Relaxed structures: Ti2Ir6B

In Ti2Ir6B, one Ir atom in 24 (13-fold site) was replaced by Fe, Ru or Pd. All runs used one cell of 36 atoms, in which the atoms and the lattice relaxed.

Ti2Ir6B (P4/mmm), relaxed in r2SCAN:
{"group": "P4/mmm", "cell": {"a": 3.996, "c": 7.787}, "sites": [["B", "1c", 0.5, 0.5, 0], ["Ir", "2e", 0, 0.5, 0.5], ["Ir", "2f", 0, 0.5, 0], ["Ir", "2h", 0.5, 0.5, 0.2623], ["Ti", "2g", 0, 0, 0.266]]}

Ti2Ir6B (P4/mmm), relaxed in PBEsol:
{"group": "P4/mmm", "cell": {"a": 3.98, "c": 7.75}, "sites": [["B", "1c", 0.5, 0.5, 0], ["Ir", "2e", 0, 0.5, 0.5], ["Ir", "2f", 0, 0.5, 0], ["Ir", "2h", 0.5, 0.5, 0.263], ["Ti", "2g", 0, 0, 0.265]]}

Fe substituting for Ir (13-fold site) in Ti2Ir6B (P4/mmm), 1 in 24, spin-polarized, relaxed in r2SCAN:
{"group": "I4mm", "cell": {"a": 7.983, "c": 15.533}, "sites": [["B", "2a", 0, 0, 0.2602], ["B", "2a", 0, 0, 0.7487], ["B", "4b", 0, 0.5, 0.2512], ["Fe", "2a", 0, 0, 0.384], ["Ir", "2a", 0, 0, 0.1219], ["Ir", "2a", 0, 0, 0.6173], ["Ir", "2a", 0, 0, 0.8802], ["Ir", "4b", 0, 0.5, 0.1186], ["Ir", "4b", 0, 0.5, 0.3818], ["Ir", "8d", 0, 0.2487, 0.4993], ["Ir", "8d", 0, 0.249, 0.2482], ["Ir", "8d", 0, 0.249, 0.9999], ["Ir", "8d", 0, 0.2503, 0.7492], ["Ti", "8c", 0.2486, 0.2486, 0.3829], ["Ti", "8c", 0.249, 0.249, 0.1168]]}

Fe substituting for Ir (13-fold site) in Ti2Ir6B (P4/mmm), 1 in 24, spin-polarized, relaxed in PBEsol:
{"group": "I4mm", "cell": {"a": 7.946, "c": 15.432}, "sites": [["B", "2a", 0, 0, 0.2616], ["B", "2a", 0, 0, 0.7497], ["B", "4b", 0, 0.5, 0.25], ["Fe", "2a", 0, 0, 0.3841], ["Ir", "2a", 0, 0, 0.1222], ["Ir", "2a", 0, 0, 0.6176], ["Ir", "2a", 0, 0, 0.8812], ["Ir", "4b", 0, 0.5, 0.1177], ["Ir", "4b", 0, 0.5, 0.3816], ["Ir", "8d", 0, 0.2474, 0.4981], ["Ir", "8d", 0, 0.2489, 0.2497], ["Ir", "8d", 0, 0.249, 0], ["Ir", "8d", 0, 0.2502, 0.7492], ["Ti", "8c", 0.2475, 0.2475, 0.382], ["Ti", "8c", 0.2493, 0.2493, 0.1172]]}

Ru substituting for Ir (13-fold site) in Ti2Ir6B (P4/mmm), 1 in 24, relaxed in r2SCAN:
{"group": "I4mm", "cell": {"a": 7.983, "c": 15.584}, "sites": [["B", "2a", 0, 0, 0.252], ["B", "2a", 0, 0, 0.7505], ["B", "4b", 0, 0.5, 0.2504], ["Ir", "2a", 0, 0, 0.1193], ["Ir", "2a", 0, 0, 0.6189], ["Ir", "2a", 0, 0, 0.8812], ["Ir", "4b", 0, 0.5, 0.119], ["Ir", "4b", 0, 0.5, 0.3813], ["Ir", "8d", 0, 0.2498, 0.4999], ["Ir", "8d", 0, 0.2498, 0], ["Ir", "8d", 0, 0.2499, 0.2496], ["Ir", "8d", 0, 0.25, 0.7496], ["Ru", "2a", 0, 0, 0.3813], ["Ti", "8c", 0.2479, 0.2479, 0.3829], ["Ti", "8c", 0.2497, 0.2497, 0.1169]]}

Ru substituting for Ir (13-fold site) in Ti2Ir6B (P4/mmm), 1 in 24, relaxed in PBEsol:
{"group": "I4mm", "cell": {"a": 7.953, "c": 15.505}, "sites": [["B", "2a", 0, 0, 0.252], ["B", "2a", 0, 0, 0.7505], ["B", "4b", 0, 0.5, 0.2503], ["Ir", "2a", 0, 0, 0.119], ["Ir", "2a", 0, 0, 0.6185], ["Ir", "2a", 0, 0, 0.8816], ["Ir", "4b", 0, 0.5, 0.1186], ["Ir", "4b", 0, 0.5, 0.3817], ["Ir", "8d", 0, 0.2497, 0.4999], ["Ir", "8d", 0, 0.2498, 0], ["Ir", "8d", 0, 0.2499, 0.2496], ["Ir", "8d", 0, 0.25, 0.7496], ["Ru", "2a", 0, 0, 0.3815], ["Ti", "8c", 0.248, 0.248, 0.3823], ["Ti", "8c", 0.2498, 0.2498, 0.1174]]}

Pd substituting for Ir (13-fold site) in Ti2Ir6B (P4/mmm), 1 in 24, relaxed in r2SCAN:
{"group": "I4mm", "cell": {"a": 7.997, "c": 15.585}, "sites": [["B", "2a", 0, 0, 0.2546], ["B", "2a", 0, 0, 0.7484], ["B", "4b", 0, 0.5, 0.2523], ["Ir", "2a", 0, 0, 0.1199], ["Ir", "2a", 0, 0, 0.6177], ["Ir", "2a", 0, 0, 0.8803], ["Ir", "4b", 0, 0.5, 0.1191], ["Ir", "4b", 0, 0.5, 0.3821], ["Ir", "8d", 0, 0.2492, 0.9998], ["Ir", "8d", 0, 0.2495, 0.2459], ["Ir", "8d", 0, 0.2503, 0.7494], ["Ir", "8d", 0, 0.2515, 0.5008], ["Pd", "2a", 0, 0, 0.3841], ["Ti", "8c", 0.2472, 0.2472, 0.8837], ["Ti", "8c", 0.2497, 0.2497, 0.1173]]}

Pd substituting for Ir (13-fold site) in Ti2Ir6B (P4/mmm), 1 in 24, relaxed in PBEsol:
{"group": "I4mm", "cell": {"a": 7.966, "c": 15.503}, "sites": [["B", "2a", 0, 0, 0.2541], ["B", "2a", 0, 0, 0.7484], ["B", "4b", 0, 0.5, 0.252], ["Ir", "2a", 0, 0, 0.1196], ["Ir", "2a", 0, 0, 0.6174], ["Ir", "2a", 0, 0, 0.8808], ["Ir", "4b", 0, 0.5, 0.1187], ["Ir", "4b", 0, 0.5, 0.3824], ["Ir", "8d", 0, 0.2493, 0.9999], ["Ir", "8d", 0, 0.2496, 0.2464], ["Ir", "8d", 0, 0.2502, 0.7497], ["Ir", "8d", 0, 0.2513, 0.5007], ["Pd", "2a", 0, 0, 0.3841], ["Ti", "8c", 0.2474, 0.2474, 0.883], ["Ti", "8c", 0.2498, 0.2498, 0.1176]]}
